Relaxed structures from a DFT study of SF4 adsorbed on bare α-Al2O3(0001)

They can include metastable forms and reference structures, such as a clean host or a free molecule. Learned potentials proposed many of the starting structures, and made any amorphous part.

A slab (Al56F4O84S), relaxed in r2SCAN+rVV10 with the first 35 atoms held:
145
Lattice="12.5758 0 0 -6.2879 10.891 0 0 0 28" pbc="T T F"
Al 0.001 0 5
Al 8.085 1.556 5
Al 3.594 3.112 5
Al -0.897 4.668 5
Al 7.187 6.224 5
Al 2.696 7.78 5
Al -1.796 9.335 5
O 11.002 0.59 5.137
O 1.299 1.069 5.137
O 3.871 1.453 5.137
O 6.511 2.146 5.137
O 9.383 2.625 5.137
O -0.621 3.009 5.137
O 2.019 3.702 5.137
O 4.892 4.181 5.137
O 7.464 4.565 5.137
O -2.472 5.258 5.137
O 0.401 5.737 5.137
O 2.972 6.121 5.137
O 5.612 6.814 5.137
O -4.091 7.293 5.137
O -1.519 7.677 5.137
O 1.121 8.369 5.137
O 3.994 8.848 5.137
O 6.565 9.233 5.137
O -3.37 9.925 5.137
O -0.498 10.404 5.137
O 2.074 10.789 5.137
Al 5.391 1.038 6.002
Al 0.899 2.594 6.002
Al 8.984 4.149 6.002
Al 4.492 5.705 6.002
Al 0.001 7.261 6.002
Al -4.49 8.817 6.002
Al 3.594 10.373 6.002
Al 2.697 0.518 6.284
Al 10.779 2.075 6.284
Al 6.29 3.63 6.282
Al 1.796 5.186 6.282
Al -2.694 6.744 6.284
Al 5.392 8.299 6.282
Al 0.898 9.855 6.284
O 4.28 0.067 7.276
O 6.792 0.564 7.277
O 9.599 0.935 7.286
O -0.219 1.619 7.282
O 2.299 2.119 7.28
O 5.102 2.493 7.282
O 7.872 3.172 7.282
O 10.387 3.672 7.284
O 0.61 4.046 7.283
O 3.378 4.729 7.284
O 5.895 5.227 7.278
O 8.7 5.596 7.275
O -1.111 6.285 7.282
O 1.406 6.781 7.282
O 4.202 7.156 7.281
O 6.968 7.842 7.282
O -3.088 8.339 7.277
O -0.286 8.713 7.282
O 2.482 9.398 7.285
O 4.99 9.899 7.278
O -4.779 10.269 7.279
Al 8.084 1.554 8.175
Al 3.593 3.107 8.179
Al -0.898 4.669 8.18
Al 7.199 6.22 8.167
Al 2.695 7.781 8.17
Al -1.799 9.34 8.175
Al 6.286 10.889 8.158
Al 5.391 1.04 8.582
Al 0.898 2.597 8.581
Al 8.987 4.147 8.585
Al 4.492 5.695 8.568
Al -0.002 7.264 8.583
Al -4.486 8.818 8.608
Al 3.59 10.38 8.603
O 8.362 0.116 9.465
O 11.178 0.462 9.51
O 1.117 0.979 9.465
O 3.882 1.662 9.479
O 6.682 2.038 9.48
O 9.205 2.529 9.485
O -0.607 3.213 9.486
O 2.19 3.591 9.481
O 4.707 4.092 9.481
O 7.479 4.771 9.477
O -2.299 5.145 9.485
O 0.219 5.647 9.48
O 3.004 6.332 9.496
O 5.778 6.69 9.462
O 8.3 7.181 9.452
O -1.507 7.884 9.479
O 1.304 8.257 9.467
O 3.83 8.758 9.485
O 6.54 9.456 9.455
O -3.18 9.82 9.453
O -0.679 10.317 9.477
Al 5.417 8.275 10.394
Al 2.696 0.497 10.476
Al 10.779 2.066 10.49
Al 6.294 3.638 10.477
Al 1.796 5.192 10.48
Al -2.704 6.763 10.483
Al 0.896 9.862 10.459
Al 0.035 0.015 10.722
Al 7.201 6.249 10.75
Al 8.089 1.557 10.753
Al 3.594 3.108 10.76
Al -0.903 4.673 10.761
Al 2.703 7.8 10.752
Al -1.815 9.332 10.76
O 6.794 7.804 11.544
O 6.971 0.451 11.628
O 9.602 1.136 11.637
O -0.388 1.52 11.622
O 2.472 1.997 11.621
O 5.117 2.701 11.623
O 7.688 3.085 11.621
O -2.018 3.559 11.63
O 0.621 4.262 11.627
O 3.195 4.641 11.62
O 6.071 5.139 11.612
O 8.703 5.82 11.632
O -1.298 6.198 11.624
O 1.584 6.687 11.621
O 4.238 7.403 11.641
O -2.939 8.236 11.616
O -0.277 8.924 11.611
O 2.292 9.319 11.59
O -4.765 10.436 11.571
O -2.195 10.861 11.626
Al 5.393 1.04 11.75
Al 0.903 2.603 11.742
Al 4.49 5.721 11.693
Al 8.983 4.159 11.753
Al 0.002 7.267 11.754
O 5.174 9.831 11.752
Al 3.513 10.397 12.021
Al -4.477 8.814 12.086
S 5.564 9.267 13.67
F -4.982 8.876 13.795
F 3.876 9.883 13.801
F 6.058 10.71 13.894
F 5.496 9.007 15.251

A slab (Al56F4O84S), relaxed in r2SCAN+rVV10 with the first 35 atoms held:
145
Lattice="12.5758 0 0 -6.2879 10.891 0 0 0 28" pbc="T T F"
Al 0.001 0 5
Al 8.085 1.556 5
Al 3.594 3.112 5
Al -0.897 4.668 5
Al 7.187 6.224 5
Al 2.696 7.78 5
Al -1.796 9.335 5
O 11.002 0.59 5.137
O 1.299 1.069 5.137
O 3.871 1.453 5.137
O 6.511 2.146 5.137
O 9.383 2.625 5.137
O -0.621 3.009 5.137
O 2.019 3.702 5.137
O 4.892 4.181 5.137
O 7.464 4.565 5.137
O -2.472 5.258 5.137
O 0.401 5.737 5.137
O 2.972 6.121 5.137
O 5.612 6.814 5.137
O -4.091 7.293 5.137
O -1.519 7.677 5.137
O 1.121 8.369 5.137
O 3.994 8.848 5.137
O 6.565 9.233 5.137
O -3.37 9.925 5.137
O -0.498 10.404 5.137
O 2.074 10.789 5.137
Al 5.391 1.038 6.002
Al 0.899 2.594 6.002
Al 8.984 4.149 6.002
Al 4.492 5.705 6.002
Al 0.001 7.261 6.002
Al -4.49 8.817 6.002
Al 3.594 10.373 6.002
Al 2.697 0.52 6.283
Al 10.779 2.074 6.282
Al 6.288 3.631 6.282
Al 1.798 5.187 6.286
Al -2.693 6.743 6.283
Al 5.389 8.298 6.284
Al 0.901 9.853 6.285
O 4.275 0.059 7.284
O 6.785 0.56 7.275
O 9.596 0.935 7.281
O -0.209 1.622 7.277
O 2.299 2.113 7.286
O 5.101 2.49 7.279
O 7.867 3.174 7.277
O 10.385 3.674 7.28
O 0.61 4.045 7.286
O 3.381 4.73 7.277
O 5.896 5.228 7.282
O 8.695 5.603 7.282
O -1.113 6.285 7.283
O 1.403 6.783 7.286
O 4.206 7.153 7.278
O 6.974 7.843 7.281
O -3.088 8.342 7.285
O -0.286 8.711 7.283
O 2.48 9.396 7.278
O 4.997 9.897 7.281
O -4.776 10.272 7.282
Al 0 0.007 8.155
Al 8.078 1.55 8.168
Al 3.594 3.114 8.171
Al -0.899 4.667 8.175
Al 7.184 6.226 8.179
Al 2.702 7.781 8.178
Al -1.791 9.334 8.18
Al 5.389 1.034 8.583
Al 0.906 2.597 8.604
Al 8.977 4.154 8.571
Al 4.493 5.705 8.583
Al 0.007 7.258 8.586
Al -4.488 8.816 8.578
Al 3.591 10.371 8.61
O 8.354 0.109 9.451
O 11.206 0.504 9.458
O 1.101 0.98 9.506
O 3.881 1.656 9.475
O 6.679 2.029 9.477
O 9.188 2.537 9.457
O -0.615 3.196 9.489
O 2.208 3.596 9.465
O 4.713 4.088 9.478
O 7.479 4.771 9.481
O -2.3 5.135 9.481
O 0.217 5.63 9.481
O 2.99 6.322 9.484
O 5.786 6.701 9.479
O 8.303 7.202 9.482
O -1.505 7.88 9.48
O 1.296 8.253 9.484
O 3.809 8.739 9.458
O 6.583 9.439 9.471
O -3.209 9.811 9.494
O -0.685 10.309 9.485
Al 10.735 2.07 10.413
Al 2.693 0.529 10.483
Al 6.293 3.623 10.475
Al 1.804 5.179 10.473
Al -2.687 6.737 10.478
Al 5.373 8.311 10.476
Al 0.922 9.852 10.486
Al 3.598 3.112 10.743
Al 6.28 10.871 10.712
Al 8.095 1.529 10.751
Al -0.883 4.645 10.758
Al 7.183 6.229 10.76
Al 2.702 7.796 10.765
Al -1.786 9.335 10.762
O 6.971 0.443 11.631
O 9.635 1.1 11.551
O 2.485 2.006 11.608
O 5.116 2.693 11.618
O 7.696 3.063 11.613
O -2.018 3.534 11.605
O 0.63 4.227 11.627
O 3.196 4.627 11.63
O 6.07 5.112 11.622
O 8.709 5.808 11.62
O -1.289 6.175 11.622
O 1.581 6.666 11.62
O 4.219 7.366 11.63
O 6.783 7.758 11.618
O -2.908 8.224 11.624
O -0.268 8.915 11.626
O 2.318 9.318 11.624
O 5.143 9.809 11.573
O -4.792 10.485 11.648
O -2.199 10.858 11.629
Al 5.394 1.034 11.749
Al 8.984 4.146 11.713
Al 4.493 5.704 11.747
Al -4.485 8.819 11.715
O -0.379 1.508 11.761
Al 0.006 7.254 11.755
Al 0.975 2.623 12.03
Al 3.589 10.364 12.082
S 11.967 0.938 13.733
F 0.739 2.136 13.84
F 4.008 10.685 13.804
F 10.971 2.093 13.878
F 12.073 0.78 15.321

A slab (Al56F4O84S), relaxed in r2SCAN+rVV10 with the first 35 atoms held:
145
Lattice="12.5758 0 0 -6.2879 10.891 0 0 0 28" pbc="T T F"
Al 0.001 0 5
Al 8.085 1.556 5
Al 3.594 3.112 5
Al -0.897 4.668 5
Al 7.187 6.224 5
Al 2.696 7.78 5
Al -1.796 9.335 5
O 11.002 0.59 5.137
O 1.299 1.069 5.137
O 3.871 1.453 5.137
O 6.511 2.146 5.137
O 9.383 2.625 5.137
O -0.621 3.009 5.137
O 2.019 3.702 5.137
O 4.892 4.181 5.137
O 7.464 4.565 5.137
O -2.472 5.258 5.137
O 0.401 5.737 5.137
O 2.972 6.121 5.137
O 5.612 6.814 5.137
O -4.091 7.293 5.137
O -1.519 7.677 5.137
O 1.121 8.369 5.137
O 3.994 8.848 5.137
O 6.565 9.233 5.137
O -3.37 9.925 5.137
O -0.498 10.404 5.137
O 2.074 10.789 5.137
Al 5.391 1.038 6.002
Al 0.899 2.594 6.002
Al 8.984 4.149 6.002
Al 4.492 5.705 6.002
Al 0.001 7.261 6.002
Al -4.49 8.817 6.002
Al 3.594 10.373 6.002
Al 2.7 0.515 6.283
Al 10.773 2.073 6.282
Al 6.29 3.63 6.285
Al 1.803 5.193 6.284
Al -2.695 6.746 6.284
Al 5.387 8.296 6.285
Al 0.901 9.853 6.287
O 4.275 0.064 7.28
O 6.788 0.562 7.274
O 9.6 0.937 7.277
O -0.204 1.615 7.28
O 2.301 2.119 7.288
O 5.107 2.488 7.277
O 7.878 3.174 7.278
O 10.406 3.673 7.297
O 0.602 4.043 7.286
O 3.368 4.712 7.296
O 5.894 5.225 7.283
O 8.701 5.601 7.285
O -1.119 6.293 7.278
O 1.401 6.782 7.278
O 4.202 7.144 7.274
O 6.974 7.848 7.282
O -3.092 8.35 7.282
O -0.289 8.713 7.281
O 2.479 9.395 7.276
O 4.991 9.89 7.273
O -4.782 10.293 7.299
Al 8.084 1.548 8.174
Al 3.62 3.095 8.195
Al -0.897 4.705 8.186
Al 7.184 6.228 8.178
Al 2.699 7.778 8.18
Al -1.793 9.342 8.182
Al 6.255 10.873 8.171
Al 0.899 2.594 8.49
Al 5.403 1.03 8.594
Al 8.983 4.147 8.581
Al 4.488 5.704 8.595
Al 0.006 7.276 8.592
Al -4.484 8.825 8.593
Al 3.582 10.364 8.622
O 8.351 0.116 9.444
O 11.208 0.49 9.447
O 3.813 8.727 9.445
O 3.896 1.66 9.476
O 6.692 2.036 9.474
O 9.21 2.537 9.469
O 2.129 3.549 9.532
O 4.696 4.075 9.482
O 7.48 4.77 9.478
O -2.284 5.118 9.498
O 0.204 5.646 9.462
O 2.976 6.32 9.478
O 5.79 6.703 9.476
O 8.306 7.2 9.476
O -1.514 7.884 9.478
O 1.298 8.258 9.475
O 6.583 9.465 9.468
O -3.195 9.827 9.488
O -0.678 10.305 9.482
O 1.103 1.084 9.592
O -0.547 3.151 9.555
Al 2.728 0.517 10.533
Al 10.734 2.03 10.454
Al 6.304 3.618 10.477
Al 1.801 5.221 10.508
Al -2.689 6.75 10.483
Al 5.365 8.317 10.49
Al 0.933 9.854 10.492
Al 8.107 1.522 10.761
Al 3.627 3.104 10.806
Al -0.886 4.677 10.797
Al 7.184 6.23 10.753
Al 2.708 7.814 10.767
Al -1.78 9.335 10.761
Al 6.257 10.847 10.776
Al 0.95 2.606 11.089
O 6.976 0.443 11.633
O 9.634 1.08 11.56
O 2.48 2.003 11.605
O 5.144 2.686 11.643
O 7.704 3.062 11.614
O 0.646 4.239 11.569
O 3.216 4.646 11.618
O 6.077 5.111 11.619
O 8.712 5.808 11.615
O -1.289 6.202 11.64
O 1.584 6.692 11.632
O 4.219 7.362 11.627
O 6.786 7.754 11.618
O -2.911 8.23 11.627
O -0.268 8.92 11.629
O 2.322 9.329 11.601
O 5.112 9.792 11.587
O -4.775 10.461 11.622
O -2.174 10.85 11.65
O -0.366 1.544 11.675
O -2.012 3.537 11.65
Al 8.985 4.147 11.739
Al 5.41 1.029 11.817
Al 4.507 5.712 11.796
Al 0.012 7.27 11.814
Al -4.487 8.809 11.795
Al 3.576 10.354 12.203
S 11.587 1.675 13.675
F 0.035 2.84 13.803
F 0.016 0.535 13.948
F 3.771 10.604 13.872
F 11.212 1.806 15.229
